Relaxed point defects in CuAl (C2/m)

Each is one defect in a periodic cell, named by the atoms that it adds and removes. Nearby atoms may have rearranged, and its site needn't be the most stable one. Unless it was free, the lattice is the bulk crystal's, which may come from another functional.

One Cu vacancy (Al40Cu39), relaxed in PBEsol:
79
Lattice="-3.9113 8.1227 5.6063 11.9436 0 0.0124 -23.8872 16.2453 -0.0249" pbc="T T T"
Cu 5.971 2.032 0.011
Cu -0.002 4.042 0.013
Cu -11.938 8.123 -0.013
Cu -11.945 12.204 0.001
Cu -17.917 14.213 -0.014
Al 3.528 2.019 0.847
Al -2.445 4.053 0.836
Al 3.521 6.083 0.843
Al -2.44 8.123 0.833
Al -8.422 10.162 0.831
Al -14.389 12.192 0.823
Al -8.416 14.226 0.834
Al -14.302 16.245 0.85
Al 0.54 6.085 1.342
Al -5.444 8.123 1.32
Al -11.404 10.161 1.329
Al -5.443 12.184 1.346
Al -17.381 16.245 1.322
Al 6.501 4.061 1.358
Al -11.489 14.3 1.419
Al -23.433 18.191 1.407
Cu -3.98 6.087 1.548
Cu 2.005 8.123 1.516
Cu -3.98 10.158 1.548
Cu -15.91 14.218 1.544
Cu -9.934 16.245 1.524
Cu -15.91 18.273 1.544
Cu 1.975 4.032 1.57
Cu -9.969 12.214 1.558
Cu -0.456 4.05 2.507
Cu 5.527 6.095 2.508
Cu -0.43 8.123 2.497
Cu -6.417 10.151 2.496
Cu -12.399 12.195 2.495
Cu -6.409 14.218 2.5
Cu -18.352 18.273 2.487
Al -1.959 6.097 2.796
Al -7.932 8.123 2.778
Al -1.959 10.148 2.796
Al -7.939 12.192 2.801
Al -13.896 14.252 2.816
Al -7.935 16.245 2.809
Al -13.896 18.238 2.816
Al -19.882 20.299 2.788
Cu 2.499 6.091 3.112
Cu -3.489 8.123 3.096
Cu -9.445 10.154 3.099
Cu -3.459 12.191 3.11
Cu -9.475 14.233 3.1
Cu -15.406 16.245 3.093
Cu -21.418 18.258 3.088
Cu -15.402 20.3 3.097
Cu -17.84 16.245 4.032
Cu -17.856 20.316 4.041
Cu 0.06 6.098 4.054
Cu -5.915 8.123 4.051
Cu 0.06 10.148 4.054
Cu -5.912 12.175 4.053
Cu -11.893 14.19 4.061
Cu -11.893 18.301 4.061
Al -10.504 16.245 4.205
Al 1.539 8.123 4.263
Al -4.439 10.149 4.271
Al -10.418 12.181 4.266
Al -4.45 14.206 4.27
Al -16.393 18.285 4.258
Al -22.361 20.31 4.253
Al -16.383 22.342 4.258
Al -13.354 16.245 4.671
Al -1.478 8.123 4.761
Al -7.449 10.138 4.767
Al -1.479 12.164 4.788
Al -7.455 14.21 4.764
Al -19.399 18.28 4.751
Al -13.423 20.327 4.776
Al -19.393 22.353 4.754
Cu -3.898 8.123 5.604
Cu -9.89 14.221 5.599
Cu -9.89 18.27 5.599

One Al vacancy (Al39Cu40), relaxed in PBEsol:
79
Lattice="-3.9113 8.1227 5.6063 11.9436 0 0.0124 -23.8872 16.2453 -0.0249" pbc="T T T"
Cu 5.962 2.031 0.014
Cu -0.008 4.054 0.015
Cu -5.972 6.092 -0.006
Cu -17.915 14.215 -0.019
Cu -11.952 16.253 0.003
Al 3.499 2.031 0.838
Al 3.521 6.119 0.829
Al -2.43 8.118 0.83
Al -8.39 10.153 0.797
Al -14.374 12.188 0.817
Al -8.422 14.187 0.816
Al -2.405 3.969 0.878
Al -14.349 16.338 0.865
Al 6.544 4.047 1.348
Al 0.528 6.094 1.341
Al -5.454 8.127 1.336
Al -11.413 10.153 1.318
Al -5.454 12.179 1.336
Al -11.415 14.213 1.329
Al -17.343 16.26 1.323
Al -23.481 18.276 1.399
Cu 2.003 8.119 1.545
Cu -3.974 10.153 1.548
Cu -9.94 12.187 1.533
Cu -15.924 14.19 1.541
Cu 1.982 4.047 1.568
Cu -3.98 6.117 1.554
Cu -9.962 16.26 1.556
Cu -15.858 18.276 1.612
Cu -0.454 4.087 2.523
Cu 5.537 6.08 2.504
Cu -0.436 8.129 2.494
Cu -6.408 10.153 2.508
Cu -12.379 12.178 2.482
Cu -6.407 14.226 2.491
Cu -12.397 16.22 2.51
Cu -18.362 18.276 2.479
Al 4.016 4.07 2.809
Al -1.956 6.083 2.803
Al -7.927 8.123 2.797
Al -1.956 10.153 2.803
Al -7.927 12.184 2.797
Al -13.899 14.223 2.791
Al -7.927 16.236 2.797
Cu 2.496 6.08 3.115
Cu -3.476 8.129 3.112
Cu -9.447 10.153 3.086
Cu -3.476 12.178 3.112
Cu -9.448 14.226 3.103
Cu -15.401 16.22 3.071
Cu -21.38 18.276 3.09
Cu -15.401 20.332 3.071
Cu -11.875 14.19 4.04
Cu -17.837 16.26 4.026
Cu -11.94 18.276 3.97
Cu -17.837 20.292 4.026
Cu 0.069 6.117 4.053
Cu -5.915 8.119 4.061
Cu 0.063 10.153 4.058
Cu -5.915 12.187 4.061
Al -16.261 18.276 4.17
Al -22.399 20.292 4.246
Al 1.542 8.127 4.27
Al -4.442 10.153 4.276
Al -10.401 12.179 4.258
Al -4.44 14.213 4.265
Al -10.455 16.26 4.259
Al -16.383 22.339 4.253
Al -13.45 16.338 4.716
Al -13.45 20.214 4.716
Al -1.481 8.118 4.776
Al -7.465 10.153 4.797
Al -1.481 12.188 4.776
Al -7.433 14.187 4.778
Al -19.354 18.276 4.756
Al -19.376 22.365 4.765
Cu -15.847 16.253 5.578
Cu -9.873 18.276 5.593
Cu -15.847 20.299 5.578
